Relaxed crystal structures

K2NiFe(CN)6 (Fm-3m), relaxed in r2SCAN:
{"group": "Fm-3m", "cell": {"a": 10.159}, "sites": [["K", "8c", 0.25, 0.25, 0.25], ["Ni", "4a", 0, 0, 0], ["Fe", "4b", 0.5, 0.5, 0.5], ["C", "24e", 0.3156, 0, 0], ["N", "24e", 0.2007, 0, 0]]}

K2Ni(CN)2 (I4/mmm), relaxed in r2SCAN:
{"group": "I4/mmm", "cell": {"a": 4.23, "c": 16.377}, "sites": [["K", "4e", 0, 0, 0.3522], ["Ni", "2a", 0, 0, 0], ["C", "4e", 0, 0, 0.1089], ["N", "4e", 0, 0, 0.181]]}

SrNi(CN)2 (R-3m), relaxed in r2SCAN:
{"group": "R-3m", "cell": {"a": 4.117, "c": 24.465}, "sites": [["Ni", "3a", 0, 0, 0], ["Sr", "3b", 0, 0, 0.5], ["C", "6c", 0, 0, 0.0722], ["N", "6c", 0, 0, 0.121]]}

KNiTl(CN)2 (P4/mmm), relaxed in r2SCAN:
{"group": "P4/mmm", "cell": {"a": 3.736, "c": 9.164}, "sites": [["Ni", "1a", 0, 0, 0], ["Tl", "1c", 0.5, 0.5, 0], ["K", "1d", 0.5, 0.5, 0.5], ["C", "2g", 0, 0, 0.2002], ["N", "2g", 0, 0, 0.3282]]}

K2PbNi2(CN)4 (I4/mmm), relaxed in r2SCAN:
{"group": "I4/mmm", "cell": {"a": 5.07, "c": 18.323}, "sites": [["Pb", "2a", 0, 0, 0], ["Ni", "4c", 0, 0.5, 0], ["K", "4e", 0, 0, 0.2566], ["C", "8g", 0, 0.5, 0.0995], ["N", "8g", 0, 0.5, 0.1634]]}

K2PbNi2(CN)4 (Fmm2), no spin, relaxed in r2SCAN:
{"group": "Fmm2", "cell": {"a": 7.048, "b": 18.229, "c": 7.147}, "sites": [["K", "8c", 0, 0.2449, 0], ["Pb", "4a", 0, 0, 0.4259], ["Ni", "8d", 0.1944, 0, 0.7364], ["C", "16e", 0.2223, 0.0995, 0.7442], ["N", "16e", 0.2491, 0.1627, 0.2507]]}

K2PbNi2(CN)4 (Fmm2), relaxed in r2SCAN:
{"group": "Fmm2", "cell": {"a": 7.054, "b": 18.223, "c": 7.131}, "sites": [["K", "8c", 0, 0.2451, 0], ["Pb", "4a", 0, 0, 0.4212], ["Ni", "8d", 0.1917, 0, 0.7355], ["C", "16e", 0.221, 0.0995, 0.7438], ["N", "16e", 0.2492, 0.1627, 0.2507]]}

K2Ni2Sn(CN)4 (Fmm2), relaxed in r2SCAN:
{"group": "Fmm2", "cell": {"a": 6.89, "b": 18.287, "c": 7.011}, "sites": [["K", "8c", 0, 0.2461, 0], ["Sn", "4a", 0, 0, 0.4247], ["Ni", "8d", 0.2003, 0, 0.7305], ["C", "16e", 0.2278, 0.099, 0.7423], ["N", "16e", 0.248, 0.1623, 0.2514]]}
